Relaxed surfaces of CoGa3 (P42/mnm)

Miller indices refer to the conventional cell with roughly a = 6.2 Å, c = 6.4 Å. A slab's termination, or an adsorbate's site, needn't be the most stable one. Unless it was free, the lattice is the bulk crystal's, which may come from another functional.

A (111) slab with H added as an adsorbate (12 Co, 36 Ga and 1 H atoms), relaxed in r2SCAN+rVV10 with the first 32 atoms held:
49
Lattice="8.715 0 0 4.3575 7.7166 0 0 0 24.1019" pbc="T T F"
Ga 8.715 3.017 5.639
Ga 2.143 1.752 5.808
Ga 6.572 1.752 5.808
Ga 4.357 0.818 6.186
Ga 3.05 4.282 6.903
Ga 5.665 4.282 6.903
Co 4.357 6.219 7.122
Ga 6.586 6.844 7.358
Ga 10.844 6.844 7.358
Ga 8.715 0.838 7.467
Co 7.392 2.958 7.763
Co 10.038 2.958 7.763
Ga 8.715 4.979 7.868
Co 8.715 7.301 8.291
Ga 2.969 1.552 8.666
Ga 5.746 1.552 8.666
Ga 4.357 5.955 9.356
Ga 6.536 4.193 9.525
Ga 10.894 4.193 9.525
Ga 8.715 2.43 9.693
Ga 7.393 6.772 10.4
Ga 10.037 6.772 10.4
Co 4.357 1.099 10.642
Ga 4.357 3.398 11.106
Ga 2.179 1.565 11.323
Ga 6.536 1.565 11.323
Co 5.711 5.423 11.323
Co 11.719 5.423 11.323
Ga 4.357 7.449 11.539
Co 8.715 2.031 12.003
Ga 7.393 4.074 12.246
Ga 10.037 4.074 12.246
Ga 4.357 0.754 12.934
Ga 6.543 6.619 13.128
Ga 10.887 6.619 13.128
Ga 4.357 4.923 13.284
Ga 1.36 1.593 14.181
Ga 7.355 1.593 14.181
Co 8.715 3.585 14.19
Co 3.078 0.152 14.828
Co 5.637 0.152 14.828
Ga 8.715 5.831 14.784
Ga 6.588 3.928 15.248
Ga 10.842 3.928 15.248
Ga 4.357 2.253 15.346
Co 4.357 4.647 15.496
Ga 5.758 6.521 15.759
Ga 11.672 6.521 15.759
H 4.357 0.196 15.898

A (111) slab with H added as an adsorbate (12 Co, 36 Ga and 1 H atoms), relaxed in r2SCAN+rVV10 with the first 32 atoms held:
49
Lattice="8.715 0 0 4.3575 7.7166 0 0 0 24.1019" pbc="T T F"
Ga 8.715 3.017 5.639
Ga 2.143 1.752 5.808
Ga 6.572 1.752 5.808
Ga 4.357 0.818 6.186
Ga 3.05 4.282 6.903
Ga 5.665 4.282 6.903
Co 4.357 6.219 7.122
Ga 6.586 6.844 7.358
Ga 10.844 6.844 7.358
Ga 8.715 0.838 7.467
Co 7.392 2.958 7.763
Co 10.038 2.958 7.763
Ga 8.715 4.979 7.868
Co 8.715 7.301 8.291
Ga 2.969 1.552 8.666
Ga 5.746 1.552 8.666
Ga 4.357 5.955 9.356
Ga 6.536 4.193 9.525
Ga 10.894 4.193 9.525
Ga 8.715 2.43 9.693
Ga 7.393 6.772 10.4
Ga 10.037 6.772 10.4
Co 4.357 1.099 10.642
Ga 4.357 3.398 11.106
Ga 2.179 1.565 11.323
Ga 6.536 1.565 11.323
Co 5.711 5.423 11.323
Co 11.719 5.423 11.323
Ga 4.357 7.449 11.539
Co 8.715 2.031 12.003
Ga 7.393 4.074 12.246
Ga 10.037 4.074 12.246
Ga 4.358 0.724 12.969
Ga 6.529 6.592 13.145
Ga 10.866 6.618 13.117
Ga 4.349 4.89 13.295
Ga 7.342 1.631 14.107
Ga 1.329 1.594 14.155
Co 8.706 3.617 14.184
Co 3.008 0.158 14.808
Co 5.714 0.155 14.86
Ga 8.691 5.878 14.898
Ga 6.573 3.919 15.228
Ga 10.839 3.868 15.247
Ga 4.353 2.146 15.435
Co 4.346 4.61 15.52
Ga 11.646 6.441 15.734
Ga 5.751 6.505 15.779
H 6.178 0.25 16.32

A (111) slab with H added as an adsorbate (12 Co, 36 Ga and 1 H atoms), relaxed in r2SCAN+rVV10 with the first 32 atoms held:
49
Lattice="8.715 0 0 4.3575 7.7166 0 0 0 24.1019" pbc="T T F"
Ga 5.774 6.513 5.862
Ga 11.656 6.513 5.862
Co 4.357 4.642 6.097
Ga 4.357 2.188 6.174
Ga 6.58 3.916 6.366
Ga 10.85 3.916 6.366
Ga 8.715 5.854 6.653
Co 3.073 0.153 6.802
Co 5.642 0.153 6.802
Ga 1.358 1.597 7.428
Ga 7.357 1.597 7.428
Co 8.715 3.6 7.411
Ga 4.357 4.911 8.311
Ga 6.563 6.58 8.46
Ga 10.867 6.58 8.46
Ga 4.357 0.764 8.66
Ga 7.393 4.074 9.356
Ga 10.037 4.074 9.356
Co 8.715 2.031 9.599
Ga 4.357 7.449 10.063
Ga 2.179 1.565 10.279
Ga 6.536 1.565 10.279
Co 5.711 5.423 10.279
Co 11.719 5.423 10.279
Ga 4.357 3.398 10.496
Co 4.357 1.099 10.96
Ga 7.393 6.772 11.202
Ga 10.037 6.772 11.202
Ga 8.715 2.43 11.909
Ga 6.536 4.193 12.077
Ga 10.894 4.193 12.077
Ga 4.357 5.955 12.246
Ga 2.981 1.536 12.96
Ga 5.734 1.536 12.96
Co 8.715 7.276 13.262
Ga 8.715 4.966 13.72
Co 7.388 2.93 13.823
Co 10.042 2.93 13.823
Ga 8.715 0.813 14.084
Ga 6.606 6.845 14.283
Ga 10.824 6.845 14.283
Co 4.357 6.202 14.477
Ga 3.038 4.266 14.698
Ga 5.677 4.266 14.698
Ga 4.357 0.909 15.405
Ga 2.018 1.637 15.788
Ga 6.697 1.637 15.788
Ga 8.715 3.275 15.885
H 8.715 4.36 16.996

A (111) slab (12 Co and 36 Ga atoms), relaxed in HSE06+D4 with the first 32 atoms held:
48
Lattice="8.715 0 0 4.3575 7.7166 0 0 0 24.1019" pbc="T T F"
Ga 8.715 3.017 5.639
Ga 2.143 1.752 5.808
Ga 6.572 1.752 5.808
Ga 4.357 0.818 6.186
Ga 3.05 4.282 6.903
Ga 5.665 4.282 6.903
Co 4.357 6.219 7.122
Ga 6.586 6.844 7.358
Ga 10.844 6.844 7.358
Ga 8.715 0.838 7.467
Co 7.392 2.958 7.763
Co 10.038 2.958 7.763
Ga 8.715 4.979 7.868
Co 8.715 7.301 8.291
Ga 2.969 1.552 8.666
Ga 5.746 1.552 8.666
Ga 4.357 5.955 9.356
Ga 6.536 4.193 9.525
Ga 10.894 4.193 9.525
Ga 8.715 2.43 9.693
Ga 7.393 6.772 10.4
Ga 10.037 6.772 10.4
Co 4.357 1.099 10.642
Ga 4.357 3.398 11.106
Ga 2.179 1.565 11.323
Ga 6.536 1.565 11.323
Co 5.711 5.423 11.323
Co 11.719 5.423 11.323
Ga 4.357 7.449 11.539
Co 8.715 2.031 12.003
Ga 7.393 4.074 12.246
Ga 10.037 4.074 12.246
Ga 4.357 0.795 12.916
Ga 6.59 6.599 13.086
Ga 10.84 6.599 13.086
Ga 4.357 4.941 13.257
Ga 1.368 1.584 14.129
Ga 7.347 1.584 14.129
Co 8.715 3.571 14.178
Co 3.099 0.149 14.755
Co 5.616 0.149 14.755
Ga 8.715 5.841 14.907
Ga 6.581 3.946 15.169
Ga 10.849 3.946 15.169
Ga 4.357 2.216 15.374
Co 4.357 4.661 15.458
Ga 5.762 6.528 15.673
Ga 11.668 6.528 15.673

A (111) slab with H added as an adsorbate (12 Co, 36 Ga and 1 H atoms), relaxed in HSE06+D4 with the first 32 atoms held:
49
Lattice="8.715 0 0 4.3575 7.7166 0 0 0 24.1019" pbc="T T F"
Ga 8.715 3.017 5.639
Ga 2.143 1.752 5.808
Ga 6.572 1.752 5.808
Ga 4.357 0.818 6.186
Ga 3.05 4.282 6.903
Ga 5.665 4.282 6.903
Co 4.357 6.219 7.122
Ga 6.586 6.844 7.358
Ga 10.844 6.844 7.358
Ga 8.715 0.838 7.467
Co 7.392 2.958 7.763
Co 10.038 2.958 7.763
Ga 8.715 4.979 7.868
Co 8.715 7.301 8.291
Ga 2.969 1.552 8.666
Ga 5.746 1.552 8.666
Ga 4.357 5.955 9.356
Ga 6.536 4.193 9.525
Ga 10.894 4.193 9.525
Ga 8.715 2.43 9.693
Ga 7.393 6.772 10.4
Ga 10.037 6.772 10.4
Co 4.357 1.099 10.642
Ga 4.357 3.398 11.106
Ga 2.179 1.565 11.323
Ga 6.536 1.565 11.323
Co 5.711 5.423 11.323
Co 11.719 5.423 11.323
Ga 4.357 7.449 11.539
Co 8.715 2.031 12.003
Ga 7.393 4.074 12.246
Ga 10.037 4.074 12.246
Ga 4.357 0.777 12.911
Ga 6.563 6.637 13.079
Ga 10.867 6.637 13.079
Ga 4.357 4.944 13.257
Ga 1.371 1.586 14.131
Ga 7.344 1.586 14.131
Co 8.715 3.566 14.173
Ga 8.715 5.83 14.734
Co 3.083 0.149 14.786
Co 5.632 0.149 14.786
Ga 6.584 3.948 15.184
Ga 10.846 3.948 15.184
Ga 4.357 2.258 15.304
Co 4.357 4.665 15.459
Ga 5.756 6.533 15.709
Ga 11.674 6.533 15.709
H 4.357 0.19 15.839

A (111) slab with H added as an adsorbate (12 Co, 36 Ga and 1 H atoms), relaxed in HSE06+D4 with the first 32 atoms held:
49
Lattice="8.715 0 0 4.3575 7.7166 0 0 0 24.1019" pbc="T T F"
Ga 8.715 3.017 5.639
Ga 2.143 1.752 5.808
Ga 6.572 1.752 5.808
Ga 4.357 0.818 6.186
Ga 3.05 4.282 6.903
Ga 5.665 4.282 6.903
Co 4.357 6.219 7.122
Ga 6.586 6.844 7.358
Ga 10.844 6.844 7.358
Ga 8.715 0.838 7.467
Co 7.392 2.958 7.763
Co 10.038 2.958 7.763
Ga 8.715 4.979 7.868
Co 8.715 7.301 8.291
Ga 2.969 1.552 8.666
Ga 5.746 1.552 8.666
Ga 4.357 5.955 9.356
Ga 6.536 4.193 9.525
Ga 10.894 4.193 9.525
Ga 8.715 2.43 9.693
Ga 7.393 6.772 10.4
Ga 10.037 6.772 10.4
Co 4.357 1.099 10.642
Ga 4.357 3.398 11.106
Ga 2.179 1.565 11.323
Ga 6.536 1.565 11.323
Co 5.711 5.423 11.323
Co 11.719 5.423 11.323
Ga 4.357 7.449 11.539
Co 8.715 2.031 12.003
Ga 7.393 4.074 12.246
Ga 10.037 4.074 12.246
Ga 4.363 0.739 12.945
Ga 6.552 6.61 13.098
Ga 10.841 6.639 13.069
Ga 4.347 4.912 13.266
Ga 1.339 1.593 14.113
Ga 7.348 1.621 14.075
Co 8.705 3.602 14.163
Co 3.01 0.165 14.764
Co 5.711 0.159 14.818
Ga 8.693 5.881 14.852
Ga 6.566 3.946 15.161
Ga 10.842 3.899 15.186
Ga 4.354 2.157 15.383
Co 4.345 4.638 15.478
Ga 5.744 6.529 15.723
Ga 11.654 6.477 15.678
H 6.1 0.272 16.281
